Relaxed structures: amorphous SiO2/HfO2 with an oxide layer of 75% Nd and 25% Ga

Each slab has the added oxide between SiO2 below and HfO2 above. Learned potentials melted, quenched and relaxed it. DFT then relaxed only its middle, for up to 12 steps.

A slab (Ga2Hf24Nd6O108Si24), relaxed in r2SCAN:
164
Lattice="10.5 0 0 0 10.5 0 0 0 30" pbc="T T F"
O 4.233 2.712 5.547
O 6.726 3.791 5.477
O 1.91 1.123 5.937
O 9.252 4.657 5.973
O 4.84 5.424 6.141
Si 5.255 3.833 6.162
O 0.233 6.815 6.29
O 0.331 9.541 6.312
Si 3.357 1.663 6.463
Si 7.985 3.82 6.505
O 4.16 0.255 6.691
O 8.288 2.269 6.824
O 8.543 8.26 6.766
Si 10.364 5.351 6.929
Si 10.164 8.204 6.925
Si 1.011 0.326 7.038
O 1.026 4.237 7.072
O 6.202 9.382 7.165
O 4.175 7.852 7.297
Si 4.406 6.244 7.507
Si 4.647 9.438 7.544
O 10.489 1.35 7.744
O 2.946 2.609 7.744
O 5.408 3.419 7.759
Si 7.622 9.087 7.819
O 7.623 4.59 7.895
O 3.037 5.492 7.898
Si 8.918 1.454 8.062
Si 2.288 4.052 8.073
O 8.337 10.475 8.156
O 1.908 10.267 8.262
O 9.9 5.67 8.461
O 10.433 8.205 8.54
Si 6.268 4.406 8.748
O 5.475 5.844 8.715
O 4.267 9.809 9.085
O 7.386 8.302 9.204
O 8.599 2.178 9.459
Si 10.288 6.881 9.467
O 1.776 3.988 9.627
Si 2.777 10.317 9.623
O 6.454 3.605 10.139
O 1.22 6.536 10.153
O 3.197 1.164 10.466
Si 7.593 2.544 10.643
O 9.257 7.126 10.658
Si 7.715 7.706 10.698
O 1.685 9.625 10.655
Si 1.686 5.122 10.81
O 7.144 1.021 10.999
O 6.871 6.541 11.349
O 3.202 5.274 11.408
O 7.796 9.02 11.653
O 9.735 0.342 11.871
O 8.328 3.236 11.885
Si 8.049 0.049 11.954
O 0.654 4.782 12.017
Si 0.779 10.015 11.974
Si 3.171 1.409 12.066
O 2.946 2.935 12.542
O 1.691 0.793 12.568
Si 3.661 4.441 12.727
O 4.511 0.859 12.786
Nd 10.381 2.706 12.897
O 0.544 8.746 12.861
O 5.189 4.323 13.068
Nd 7.292 5.119 13.076
O 7.357 0.467 13.375
Si 5.756 0.387 13.784
Nd 0.309 6.742 13.8
O 2.786 5.117 13.932
O 5.475 9.284 13.92
O 8.568 6.827 14.112
O 9.237 4.06 14.275
O 9.909 1.539 14.94
O 5.612 1.229 15.152
O 1.861 10.168 15.197
O 4.817 7.132 15.439
Si 5.425 8.609 15.397
O 1.351 3.616 15.505
Si 2.365 4.88 15.483
O 1.723 6.343 15.817
O 10.273 8.225 15.77
Nd 3.184 1.176 15.899
Hf 0.067 10.426 15.949
O 6.942 8.644 16.038
Hf 9.812 3.53 16.061
O 7.098 5.461 16.149
Hf 8.379 7.043 16.064
O 4.445 9.648 16.218
O 9.81 5.533 16.401
O 3.584 4.665 16.516
Ga 4.149 6.385 16.946
O 1.045 1.37 16.986
Nd 6.894 0.528 17.146
O 8.183 2.882 17.241
Hf 0.808 7.401 17.386
O 9.024 10.31 17.376
Hf 6.749 4.323 17.697
O 3.017 7.654 17.813
Ga 3.851 9.295 17.956
O 9.267 7.549 18.067
O 5.633 2.592 18.214
O 0.805 9.388 18.204
O 3.244 0.506 18.311
O 5.354 5.853 18.276
O 5.589 9.506 18.461
O 0.201 2.936 18.742
O 0.498 5.891 18.762
Hf 1.327 1.112 18.885
O 7.856 4.851 19.221
Hf 9.41 9.439 19.282
O 7.775 0.321 19.582
O 2.561 2.634 19.642
Hf 1.29 4.357 19.754
O 2.913 5.486 19.77
Hf 9.215 6.405 19.849
Hf 4.523 2.361 19.851
Nd 8.754 2.566 19.922
O 7.848 8.117 19.987
O 10.34 0.646 20.229
Hf 4.677 5.994 20.151
Hf 6.379 9.445 20.256
O 5.163 4.104 20.641
O 10.271 7.9 20.593
O 5.162 0.727 20.674
O 10.057 4.493 20.733
O 5.056 7.877 20.678
O 1.288 2.557 22.32
O 6.538 2.56 22.319
O 1.286 6.047 22.321
O 6.537 6.05 22.321
O 1.284 9.548 22.317
O 6.534 9.553 22.316
O 4.01 2.55 22.52
O 9.259 2.551 22.514
O 4.008 6.048 22.52
O 9.258 6.05 22.517
O 4.006 9.546 22.514
O 9.257 9.551 22.508
Hf 5.12 0.798 22.801
Hf 10.372 0.801 22.8
Hf 5.125 4.3 22.808
Hf 10.374 4.301 22.804
Hf 5.12 7.798 22.803
Hf 10.371 7.8 22.8
Hf 2.536 2.547 23.907
Hf 7.786 2.549 23.904
Hf 2.534 6.045 23.909
Hf 7.786 6.05 23.906
Hf 2.533 9.544 23.904
Hf 7.785 9.55 23.9
O 1.238 0.801 24.273
O 3.678 0.792 24.327
O 6.489 0.803 24.273
O 8.93 0.798 24.325
O 1.241 4.3 24.282
O 3.684 4.296 24.333
O 6.492 4.303 24.283
O 8.934 4.298 24.327
O 1.237 7.797 24.276
O 3.679 7.797 24.331
O 6.49 7.804 24.274
O 8.93 7.803 24.326

A slab (Ga2Hf24Nd6O108Si24), relaxed in r2SCAN:
164
Lattice="10.5 0 0 0 10.5 0 0 0 30" pbc="T T F"
O 2.177 1.953 5.359
O 4.917 3.121 5.621
O 10.025 1.533 5.777
O 7.594 2.522 5.873
O 1.139 9.95 5.879
O 7.888 10.375 6.006
Si 1.027 1.058 6.137
Si 3.613 2.255 6.132
O 4.228 0.771 6.306
Si 8.544 1.323 6.421
O 7.317 7.693 6.403
Si 6.32 3.353 6.458
O 6.665 4.953 6.465
O 0.892 7.412 6.617
O 9.104 5.886 6.738
O 3.289 8.769 6.757
Si 1.653 8.799 6.926
O 0.946 4.78 6.96
Si 7.544 6.204 7.045
Si 7.343 9.203 7.006
Si 0.102 6.146 7.267
Si 4.272 9.977 7.275
O 3.107 3.1 7.432
O 5.803 9.532 7.397
O 1.308 1.248 7.742
O 6.145 2.661 7.936
Si 2.081 4.221 7.967
O 8.712 1.345 8.066
O 3.034 5.487 8.323
O 8.376 9.32 8.286
O 1.35 9.315 8.467
O 7.179 6.339 8.624
O 3.615 0.023 8.66
O 10.498 6.438 8.847
Si 2.012 0.276 8.854
Si 8.544 0.18 9.19
O 1.199 4.071 9.37
Si 5.706 2.881 9.467
O 4.921 6.927 9.544
O 4.833 4.219 9.624
Si 3.957 5.606 9.694
Si 0.185 5.241 9.963
Si 6.478 6.796 9.966
O 9.826 0.114 10.125
O 7.304 0.237 10.236
O 4.846 1.742 10.247
O 9.194 4.66 10.222
O 1.697 0.91 10.281
O 7.061 3.138 10.29
O 7.024 8.142 10.624
Si 7.864 4.332 11.036
O 6.777 5.608 11.059
Si 0.299 0.92 11.154
O 3.604 5.673 11.264
O 0.712 5.954 11.291
Si 6.883 9.591 11.303
O 5.296 9.877 11.543
Si 4.67 0.9 11.642
O 10.236 2.331 11.606
O 3.263 0.667 12.377
O 0.486 10.449 12.427
Nd 5.055 4.144 12.494
O 7.915 3.931 12.574
O 7.688 9.608 12.714
O 5.366 1.805 12.808
Si 0.624 5.901 12.916
Ga 9.529 3.099 13.149
Nd 3.805 7.698 13.126
O 10.269 7.209 13.395
O 0.045 4.552 13.476
O 2.124 6.098 13.502
O 2.092 8.92 13.929
Si 1.098 10.179 13.87
O 5.925 8.092 13.952
O 3.323 3.383 14.145
O 4.891 5.604 14.055
Hf 3.764 1.403 14.237
Si 7.232 8.978 14.16
O 9.302 2.085 14.56
O 1.78 0.903 14.706
Si 9.956 7.894 14.823
O 10.322 9.55 14.802
O 8.306 7.918 14.874
Hf 2.934 5.144 15.111
O 4.229 10.175 15.226
O 7.05 10.073 15.327
O 5.391 2.146 15.576
O 3.583 7.132 15.558
Nd 5.892 6.636 15.891
O 0.271 7.335 16.083
Nd 9.039 0.76 16.161
O 1.367 4.707 16.236
Nd 2.266 8.78 16.424
Hf 5.525 0.328 16.621
O 7.159 4.77 16.552
Ga 5.817 3.473 16.742
O 4.224 4.566 16.671
Nd 1.906 2.564 17.259
O 0.443 0.895 17.383
O 3.818 1.199 17.483
O 7.188 1.22 17.486
Hf 0.522 5.691 17.882
O 9.017 6.67 18.14
O 2.07 7.115 18.083
O 9.649 4.182 18.239
O 5.406 6.639 18.181
O 5.401 9.563 18.227
Hf 7.868 4.924 18.502
O 5.877 3.868 18.604
O 2.175 4.444 18.649
O 9.096 9.677 18.587
O 2.119 9.688 18.688
Hf 4.106 4.945 18.766
Hf 0.299 0.274 19.303
Hf 7.473 0.396 19.338
Hf 3.794 0.368 19.358
O 2.088 1.696 19.472
O 9.137 1.579 19.561
O 5.619 1.333 19.671
Hf 5.545 7.864 19.797
Hf 9.065 7.856 19.796
Hf 2.07 7.924 19.914
O 0.411 6.321 20
O 7.406 6.251 20.07
O 7.263 8.918 20.125
O 3.845 6.382 20.151
O 0.302 8.905 20.278
O 3.912 8.965 20.291
O 3.971 3.76 20.703
O 7.463 3.684 20.804
O 0.388 3.643 21.021
O 0.432 1.118 21.256
O 3.804 1.238 21.283
O 7.422 1.185 21.295
Hf 5.692 2.59 21.332
Hf 9.18 2.626 21.421
Hf 2.119 2.654 21.387
O 2.132 7.095 21.833
O 5.634 7.094 21.827
O 9.146 7.091 21.831
Hf 0.404 5.557 22.031
Hf 3.904 5.561 22.03
Hf 7.408 5.558 22.029
O 2.153 4.572 22.528
O 5.654 4.574 22.526
O 9.152 4.568 22.537
O 2.137 9.665 22.509
O 5.642 9.667 22.497
O 9.137 9.661 22.512
Hf 3.884 0.266 23.046
Hf 0.383 0.264 23.057
Hf 7.385 0.266 23.058
O 2.143 1.602 23.212
O 5.641 1.602 23.214
O 9.144 1.598 23.23
Hf 2.139 7.997 23.638
Hf 5.64 8.002 23.633
Hf 9.143 7.994 23.64
O 0.394 6.743 23.776
O 3.893 6.747 23.77
O 7.394 6.749 23.767
O 3.896 9.188 24.349
O 0.389 9.184 24.358
O 7.383 9.187 24.358

A slab (Ga2Hf24Nd6O108Si24), relaxed in r2SCAN:
164
Lattice="10.5 0 0 0 10.5 0 0 0 29" pbc="T T F"
O 7.251 0.693 5.147
O 4.544 0.043 5.23
O 0.292 7.362 5.178
O 1.915 9.595 5.302
O 9.718 9.804 5.263
O 3.735 7.748 5.372
O 5.562 2.706 5.62
O 0.119 4.393 5.595
Si 0.486 8.895 5.747
Si 5.759 1.071 5.784
Si 3.477 9.357 5.753
Si 8.717 0.44 5.878
O 9.642 1.796 5.877
O 4.323 5.068 5.877
Si 0.344 5.976 6.074
Si 3.5 6.407 6.334
Si 5.507 4.121 6.492
Si 10.071 3.192 6.589
O 6.832 5.11 6.624
O 1.92 6.02 6.551
O 9.479 6.137 7.003
O 5.866 0.78 7.38
O 8.721 3.647 7.354
O 0.529 8.757 7.381
O 3.595 9.379 7.381
O 8.28 10.356 7.35
Si 8.234 5.179 7.491
O 0.654 3.058 7.806
O 4.152 6.838 7.761
O 6.113 8.684 7.766
O 5.189 3.599 8
Si 6.819 10.139 8.033
Si 4.563 8.34 8.185
O 0.574 0.648 8.377
Si 0.458 9.596 8.753
O 7.716 5.757 8.887
Si 0.993 2.081 9.02
O 6.937 0.233 9.54
O 2.483 2.102 9.477
Nd 4.641 2.135 9.455
O 4.348 8.787 9.72
O 9.755 8.976 9.726
O 1.763 9.157 9.689
O 10.48 2.475 10.232
Si 7.694 6.083 10.44
Si 3.037 8.979 10.717
O 4.771 3.887 10.814
O 9.248 6.473 10.823
O 6.811 7.412 10.809
Si 7.266 0.701 11.075
Si 9.746 8.035 11.078
O 6.556 2.143 11.279
O 7.317 4.755 11.254
O 8.825 0.831 11.448
O 3.194 10.46 11.483
Si 6.092 3.743 11.639
Si 10.098 1.842 11.659
O 3.152 7.861 11.843
O 6.495 10.035 11.897
O 0.479 7.854 12.038
Si 6.955 8.47 12.073
O 8.602 8.648 12.132
O 0.816 0.915 12.227
O 9.733 3.076 12.62
Si 2.318 0.488 12.762
Nd 0.428 5.339 12.831
O 5.913 3.889 13.21
O 6.285 7.908 13.376
O 3.18 1.698 13.466
O 2.261 4.244 13.459
O 2.038 9.822 13.842
Nd 10.208 9.269 14.004
Nd 3.079 7.678 14.094
Ga 9.278 2.775 14.449
Si 2.807 3.067 14.392
O 4.739 6.089 14.522
O 0.868 6.866 14.51
Si 5.381 4.608 14.559
O 9.707 0.993 14.68
O 9.97 4.472 14.777
O 4.305 3.444 15.052
O 8.566 7.127 15.052
O 7.615 2.473 15.21
Hf 6.594 7.187 15.248
O 6.764 5.037 15.337
Nd 5.254 0.851 15.391
O 7.035 10.015 15.384
O 1.812 2.558 15.544
O 4.529 8.902 15.646
Hf 9.988 6.106 15.969
O 9.636 9.343 16.129
Hf 8.426 0.555 16.302
Ga 2.052 1.564 17.044
Hf 7.305 3.648 17.012
O 3.833 1.093 17.146
O 6.135 7.533 17.145
O 0.593 7.201 17.244
Si 4.79 8.487 17.23
O 6.404 1.682 17.259
O 8.989 2.254 17.417
O 8.808 5.142 17.363
O 5.644 4.606 17.562
O 1.165 10.493 17.568
O 3.489 7.694 17.738
Hf 10.167 8.891 17.991
O 1.759 4.959 18.071
O 5.319 9.624 18.279
O 8.605 10.293 18.311
O 1.811 2.179 18.777
Hf 2.027 6.831 18.777
O 8.867 7.572 18.817
Hf 5.079 1.264 18.856
O 7.472 3.633 19.165
Hf 8.733 1.849 19.339
O 1.213 8.65 19.347
Hf 8.818 5.38 19.409
O 4.482 3.032 19.46
Hf 5.288 4.795 19.459
Hf 1.705 0.133 19.557
O 9.985 3.519 19.619
Hf 1.404 3.92 19.648
Nd 7.152 8.844 19.591
O 6.915 0.9 19.979
O 0.25 5.93 20.015
O 3.53 5.88 19.952
O 6.947 6.118 20.028
O 3.57 0.531 20.052
O 10.396 0.817 20.092
O 1.76 4.675 21.681
O 5.26 4.673 21.679
O 8.757 4.675 21.682
O 1.761 9.925 21.678
O 5.258 9.921 21.68
O 8.757 9.925 21.677
O 5.259 1.948 21.874
O 1.76 1.951 21.874
O 8.758 1.951 21.873
O 1.758 7.2 21.872
O 5.259 7.197 21.874
O 8.758 7.199 21.873
Hf 0.009 0.837 22.161
Hf 3.508 0.834 22.165
Hf 7.008 0.834 22.164
Hf 0.008 6.085 22.165
Hf 3.507 6.083 22.162
Hf 7.008 6.083 22.165
Hf 1.76 3.42 23.265
Hf 5.26 3.419 23.263
Hf 8.759 3.419 23.264
Hf 1.76 8.67 23.261
Hf 5.259 8.668 23.263
Hf 8.759 8.67 23.261
O 0.008 4.713 23.637
O 3.51 4.711 23.636
O 7.006 4.71 23.637
O 0.008 9.963 23.63
O 3.508 9.96 23.637
O 7.009 9.961 23.636
O 0.009 2.272 23.689
O 3.509 2.27 23.691
O 7.009 2.27 23.69
O 0.009 7.523 23.689
O 3.508 7.519 23.687
O 7.009 7.52 23.69

A slab (Ga2Hf24Nd6O108Si24), relaxed in r2SCAN:
164
Lattice="10.5 0 0 0 10.5 0 0 0 29" pbc="T T F"
O 6.674 5.241 5.13
O 9.338 4.465 5.27
O 5.724 2.921 5.374
O 8.583 6.984 5.359
O 5.652 0.36 5.503
O 0.932 2.723 5.646
O 3.814 4.537 5.585
O 0.122 8.522 5.601
O 7.84 9.416 5.597
O 5.369 8.294 5.75
O 1.144 0.239 5.844
Si 5.435 4.437 5.828
Si 8.158 5.497 5.759
O 3.397 1.702 5.937
O 3.029 6.829 5.966
Si 9.041 8.372 6.015
Si 5.002 1.686 6.12
Si 0.051 3.935 6.224
Si 6.322 9.556 6.163
Si 1.845 1.586 6.346
O 1.177 5.092 6.446
Si 1.333 9.261 6.448
Si 2.759 5.348 6.547
O 2.973 9.179 6.491
Si 4.019 7.942 6.582
O 5.596 4.886 7.391
O 8.157 5.403 7.387
O 9.838 3.473 7.619
O 8.956 8.503 7.637
O 5.412 1.902 7.665
O 6.14 9.698 7.781
O 1.737 1.59 7.966
O 4.577 7.365 8.018
O 0.969 8.95 8.005
O 3.217 5.222 8.13
Si 8.679 4.283 8.437
Si 4.744 5.787 8.444
Si 9.995 9.21 8.65
O 9.903 0.354 8.699
O 7.448 3.324 8.895
Si 6.166 2.347 9.01
Si 0.836 1.377 9.324
Si 5.927 10.082 9.334
O 6.86 0.947 9.594
O 9.273 4.808 9.82
O 4.481 0.07 9.903
O 4.832 2.659 9.899
O 5.219 5.721 9.951
O 9.977 8.542 10.108
O 6.503 8.895 10.219
O 2.231 1.2 10.258
O 10.39 2.187 10.299
Si 3.816 1.462 10.5
Nd 8.675 1.061 11.292
Si 8.582 4.471 11.272
O 7.442 5.613 11.332
Si 5.859 5.774 11.452
O 7.928 3.051 11.56
Si 9.834 8.53 11.722
Si 6.626 8.667 11.851
O 8.259 8.571 12.005
O 3.95 1.918 12.071
O 5.752 7.284 12.102
O 5.215 4.508 12.236
O 10.496 9.962 12.21
O 9.681 4.781 12.411
O 0.011 7.28 12.465
O 6.282 9.984 12.669
Si 4.628 3.136 12.963
Si 9.792 6.075 13.361
Si 10.457 0.168 13.781
O 8.915 0.654 13.773
O 1.004 1.4 13.946
O 5.749 2.462 13.927
O 3.565 3.78 13.999
O 8.45 6.676 13.965
O 0.323 5.64 14.522
O 0.548 9.501 14.747
Nd 6.802 0.36 14.865
Nd 2.786 0.103 14.976
Nd 1.629 3.682 15.088
O 5.51 6.612 15.235
O 4.924 9.607 15.202
Ga 7.332 6.997 15.368
Nd 5.595 4.076 15.672
Nd 0.759 7.426 15.879
Ga 4.514 7.962 15.917
O 7.777 8.699 15.977
O 2.912 1.987 16.116
O 2.471 5.613 16.138
O 7.577 5.302 16.207
O 2.737 8.605 16.15
O 7.065 2.413 16.383
O 4.279 3.844 17.733
O 9.608 7.129 17.703
O 1.571 0.146 17.81
O 6.803 0.133 17.758
O 9.328 0.244 17.805
O 1.557 3.639 17.764
O 4.311 7.39 17.789
O 4.068 0.166 17.967
Hf 8.044 1.861 18.003
O 9.166 3.676 17.961
Hf 7.994 9.019 18.039
Hf 2.732 1.852 18.106
Hf 2.72 5.377 18.078
Hf 8.222 5.566 18.068
O 1.7 7.231 18.065
O 7.019 7.23 18.055
Hf 2.784 8.998 18.305
O 6.6 5.161 19.249
O 6.527 2.109 19.338
Hf 0.134 0.199 19.389
Hf 5.47 0.223 19.37
Hf 0.136 3.646 19.403
Hf 5.514 7.215 19.407
Hf 5.277 3.711 19.483
Hf 0.214 7.201 19.483
O 1.266 1.931 19.595
O 1.278 5.362 19.591
O 6.557 9.013 19.63
O 1.307 9.005 19.737
O 3.996 2 19.828
O 4.058 5.508 19.826
O 9.278 8.909 19.771
O 9.255 1.906 19.872
O 9.297 5.544 19.885
O 4.069 8.898 19.896
O 5.172 0.201 21.53
O 10.423 0.209 21.535
O 5.166 3.704 21.525
O 10.417 3.718 21.532
O 5.173 7.199 21.533
O 10.425 7.223 21.542
O 2.642 0.207 21.727
O 7.892 0.208 21.731
O 2.636 3.707 21.718
O 7.889 3.713 21.725
O 2.643 7.21 21.73
O 7.895 7.212 21.737
Hf 3.753 1.958 22.007
Hf 9.002 1.962 22.012
Hf 3.756 5.456 22.008
Hf 9.007 5.462 22.021
Hf 3.758 8.958 22.014
Hf 9.011 8.962 22.026
Hf 1.169 0.211 23.12
Hf 6.418 0.205 23.118
Hf 1.169 3.711 23.115
Hf 6.414 3.706 23.113
Hf 1.174 7.212 23.125
Hf 6.42 7.205 23.122
O 2.312 1.961 23.537
O 5.117 1.957 23.484
O 7.559 1.958 23.537
O 10.368 1.969 23.486
O 5.121 5.45 23.487
O 2.318 5.456 23.536
O 7.564 5.455 23.546
O 10.376 5.466 23.495
O 2.318 8.962 23.542
O 5.123 8.954 23.491
O 7.564 8.959 23.548
O 10.374 8.97 23.506

A slab (Ga2Hf24Nd6O108Si24), relaxed in r2SCAN:
164
Lattice="10.5 0 0 0 10.5 0 0 0 29" pbc="T T F"
O 9.456 5.36 5.178
O 6.75 5.894 5.2
O 4.896 7.964 5.174
O 4.37 0.25 5.475
O 0.571 7.324 5.475
O 1.628 4.806 5.561
O 4.18 5.397 5.632
O 2.514 9.02 5.576
Si 5.356 6.507 5.793
O 6.089 2.103 5.941
O 3.513 2.834 5.919
Si 0.357 5.767 5.914
Si 4.083 9.208 5.898
O 0.042 10.028 5.928
Si 8.049 5.33 6.005
Si 1.043 8.726 6.135
Si 3.06 4.377 6.233
Si 4.574 1.642 6.293
O 7.927 3.803 6.513
O 8.487 1.21 6.71
Si 7.349 2.369 6.922
Si 9.803 0.37 7.133
O 8.207 6.273 7.325
O 5.62 6.753 7.376
O 0.142 5.611 7.534
O 4.476 9.098 7.479
O 1.114 8.47 7.727
O 0.369 1.413 7.837
O 4.504 1.344 7.897
O 2.906 4.525 7.856
Si 4.758 7.742 8.313
O 9.441 9.755 8.261
Si 9.351 6.058 8.439
O 6.78 2.412 8.458
O 3.315 7.041 8.48
Si 2.532 5.729 8.792
Si 0.017 8.71 8.885
Si 5.423 1.913 9.152
O 9.655 7.402 9.214
O 1.153 3.324 9.3
Si 0.271 1.968 9.365
O 8.913 4.942 9.488
O 9.266 2.396 9.782
O 5.294 8.022 9.784
O 5.833 0.711 10.129
O 4.793 3.113 10.082
O 0.972 8.895 10.138
O 1.881 5.54 10.191
O 0.923 1.018 10.482
Si 8.988 3.776 10.659
Si 1.383 4.028 10.753
O 3.139 7.803 11.318
Si 4.74 8.156 11.335
O 2.586 3.221 11.395
O 10.445 4.064 11.434
Si 1.638 8.407 11.524
Si 4.168 3.128 11.616
Si 5.668 0.539 11.729
O 7.837 3.684 11.719
O 4.718 9.714 11.848
Si 0.694 0.595 12.071
O 9.721 10.495 12.162
O 4.642 1.721 12.281
O 5.666 7.328 12.292
O 0.672 7.388 12.258
O 1.787 9.816 12.332
O 6.911 0.454 12.657
O 4.432 4.351 12.66
O 1.882 5.268 13.002
O 1.195 1.685 13.092
Ga 8.506 0.16 13.495
O 9.628 5.649 13.526
Si 0.595 6.26 13.452
Si 3.356 5.067 13.731
Nd 7.964 4.088 14.052
Ga 5.729 7.261 14.146
Nd 3.463 10.178 14.083
O 3.982 6.46 14.28
O 8.855 1.565 14.668
O 7.086 6.206 14.656
O 8.56 9.352 14.811
O 0.889 6.871 14.907
O 3.041 4.169 15.023
O 5.427 8.919 14.981
Nd 1.044 2.67 15.137
O 3.222 1.401 15.336
Nd 9.015 7.088 15.734
O 0.668 0.522 15.77
O 9.621 4.152 15.782
O 2.681 9.132 15.855
O 6.869 3.503 16.235
Hf 9.248 0.195 16.257
Nd 2.715 6.85 16.42
Nd 4.524 3.035 16.593
O 10.006 8.82 17.009
Hf 5.85 9.271 16.992
Hf 2.257 0.184 17.062
Hf 8.567 3.746 17.337
O 7.377 0.042 17.384
O 1.889 2.282 17.401
O 7.267 7.927 17.358
O 4.374 0.526 17.467
O 4.579 7.747 17.515
O 9.042 1.785 17.658
O 3.84 5.093 17.677
O 8.332 5.68 17.927
O 0.963 6.789 17.974
O 0.656 0.179 18.43
O 10.296 3.933 18.75
O 2.503 9.014 18.721
Hf 0.311 8.683 18.774
O 4.737 2.91 18.887
Hf 7.813 7.184 19.112
Hf 0.914 2.17 19.173
O 5.496 9.529 19.217
Hf 8.106 0.506 19.316
Hf 4.565 0.925 19.44
Hf 4.175 8.041 19.383
O 8.823 9.106 19.39
Hf 0.801 5.472 19.464
Hf 3.981 4.61 19.553
O 2.176 3.923 19.72
O 5.972 6.782 19.896
O 2.673 1.35 19.981
O 6.436 1.406 19.997
O 2.819 6.512 19.979
O 9.801 6.838 19.958
O 9.634 1.539 20.065
O 0.908 0.103 21.621
O 4.418 0.103 21.623
O 7.909 0.101 21.626
O 0.908 5.353 21.622
O 4.415 5.354 21.624
O 7.909 5.35 21.625
O 0.907 2.626 21.814
O 4.41 2.628 21.816
O 7.907 2.626 21.822
O 0.91 7.878 21.814
O 4.412 7.878 21.817
O 7.91 7.877 21.819
Hf 2.66 1.514 22.105
Hf 6.159 1.511 22.11
Hf 9.658 1.511 22.108
Hf 2.661 6.764 22.105
Hf 6.161 6.761 22.109
Hf 9.659 6.762 22.107
Hf 0.909 4.098 23.203
Hf 4.41 4.097 23.206
Hf 7.909 4.097 23.209
Hf 0.911 9.348 23.204
Hf 4.413 9.348 23.206
Hf 7.912 9.347 23.208
O 2.661 0.14 23.574
O 6.16 0.138 23.584
O 9.66 0.14 23.581
O 2.658 2.95 23.629
O 6.157 2.947 23.636
O 9.66 2.949 23.633
O 2.659 5.39 23.575
O 6.159 5.388 23.582
O 9.658 5.39 23.58
O 2.661 8.2 23.631
O 6.161 8.197 23.635
O 9.663 8.199 23.631

A slab (Ga2Hf24Nd6O108Si24), relaxed in r2SCAN:
164
Lattice="10.5 0 0 0 10.5 0 0 0 29" pbc="T T F"
O 3.771 7.743 5.155
O 9.585 5.311 5.258
O 9.933 0.17 5.433
O 9.465 2.635 5.381
O 1.26 6.575 5.432
O 5.697 9.625 5.435
O 1.648 9.165 5.532
O 7.476 1.032 5.796
O 9.752 8.157 5.811
O 6.062 6.858 5.926
Si 2.315 7.725 5.851
Si 5.131 8.196 5.942
Si 10.224 6.617 5.996
Si 9.016 1.282 6.149
O 4.958 1.707 6.132
Si 0.182 9.459 6.149
Si 9.757 3.975 6.186
Si 6.038 0.501 6.258
O 5.662 4.224 6.5
O 0.708 3.971 6.903
Si 4.71 3.021 7.07
O 3.136 3.356 7.098
Si 5.891 5.716 7.1
O 8.655 4.036 7.375
O 2.402 7.455 7.461
O 4.741 8.423 7.512
O 9.818 6.382 7.568
O 0.458 9.829 7.724
O 6.136 0.165 7.818
O 9.345 1.273 7.77
Si 1.774 3.389 7.969
O 4.539 5.926 7.991
O 7.151 5.95 8.089
Si 8.667 5.42 8.209
Si 3.788 7.325 8.268
O 1.317 1.88 8.399
Si 0.189 0.711 8.558
O 5.104 2.772 8.614
O 2.111 4.096 9.399
Si 6.505 10.386 9.388
O 7.932 9.726 9.593
O 8.83 5.185 9.824
O 3.496 7.634 9.808
O 5.447 9.331 10.041
O 0.022 0.464 10.117
Si 5.55 2.7 10.146
O 6.254 1.246 10.286
O 6.646 3.834 10.559
Si 4.261 8.638 10.818
O 4.142 2.952 10.927
Si 2.637 3.615 10.903
Si 7.917 4.689 11.103
O 1.62 2.351 11.287
Nd 9.212 9.109 11.313
O 3.252 9.776 11.375
Si 0.536 1.226 11.489
O 2.569 4.802 11.956
O 7.402 5.979 11.997
O 4.688 7.731 12.095
O 9.662 1.557 12.214
O 8.806 3.883 12.178
O 10.17 7.277 12.304
O 0.906 10.327 12.265
O 7.543 9.307 12.723
Si 2.428 9.977 12.745
Ga 6.051 8.375 13.143
Si 9.255 2.766 13.289
O 2.84 0.857 13.498
Nd 2.848 6.373 13.519
Si 7.311 5.802 13.647
O 2.352 8.73 13.718
Si 9.979 7.15 13.878
O 0.116 3.299 14.016
O 6.756 4.396 14.073
O 8.194 2.033 14.224
O 6.331 6.944 14.249
O 8.804 6.058 14.345
O 5.386 9.473 14.429
O 9.613 8.58 14.587
O 0.782 6.644 14.742
O 4.869 1.917 14.838
Nd 7.979 10.403 14.817
Si 3.415 1.337 14.911
O 3.538 5.155 15.351
Ga 0.78 3.22 15.709
Nd 5.477 3.846 15.73
O 2.383 2.251 15.831
Nd 1.126 8.951 15.794
O 3.295 0.058 15.982
O 10.045 0.263 16.093
O 3.24 7.723 16.114
Hf 4.756 9.129 16.203
O 9.762 3.078 16.727
O 6.52 10.228 16.693
O 1.284 4.693 16.837
Nd 9.609 5.612 16.823
Hf 2.855 5.932 17.072
O 7.496 4.607 17.427
O 1.013 7.323 17.642
O 4.712 5.148 17.726
O 5.269 7.776 17.705
Hf 9.881 1.246 17.756
O 4.71 2.372 17.755
O 8.109 7.296 17.838
Hf 2.856 1.217 17.878
O 7.936 1.83 18.015
O 1.162 2.21 18.132
O 1.644 10.098 18.105
Hf 6.18 0.905 18.305
Hf 6.457 6.143 18.261
O 4.326 10.266 18.324
O 9.639 9.888 18.823
O 9.753 4.775 19.098
O 2.701 4.751 19.165
Hf 1.029 8.538 19.234
Hf 8.063 3.511 19.284
Hf 4.528 3.708 19.384
Hf 0.938 3.753 19.383
Hf 8.254 8.612 19.374
Hf 4.799 8.686 19.454
O 6.58 9.895 19.535
O 6.37 4.749 19.722
O 3.078 2.151 19.797
O 9.794 2.318 19.848
O 2.926 7.851 19.757
O 6.278 2.266 19.881
O 6.394 7.397 19.922
O 9.889 7.541 19.945
O 1.125 3.441 21.502
O 4.631 3.441 21.495
O 8.129 3.442 21.498
O 1.13 8.692 21.512
O 4.632 8.693 21.512
O 8.133 8.695 21.513
O 1.129 0.914 21.699
O 4.63 0.913 21.698
O 8.13 0.914 21.706
O 1.131 6.166 21.699
O 4.631 6.167 21.695
O 8.13 6.169 21.7
Hf 2.88 2.031 21.982
Hf 6.379 2.029 21.983
Hf 9.879 2.032 21.987
Hf 2.881 7.283 21.992
Hf 6.38 7.284 21.992
Hf 9.881 7.285 21.994
Hf 1.129 4.695 23.086
Hf 4.63 4.694 23.08
Hf 8.128 4.693 23.084
Hf 1.13 9.948 23.094
Hf 4.629 9.948 23.095
Hf 8.13 9.946 23.098
O 2.879 0.598 23.516
O 6.376 0.595 23.519
O 9.881 0.597 23.52
O 2.881 3.402 23.451
O 6.378 3.4 23.453
O 9.876 3.401 23.459
O 2.881 5.842 23.513
O 6.377 5.841 23.513
O 9.879 5.842 23.514
O 2.88 8.654 23.466
O 6.381 8.652 23.468
O 9.883 8.654 23.469
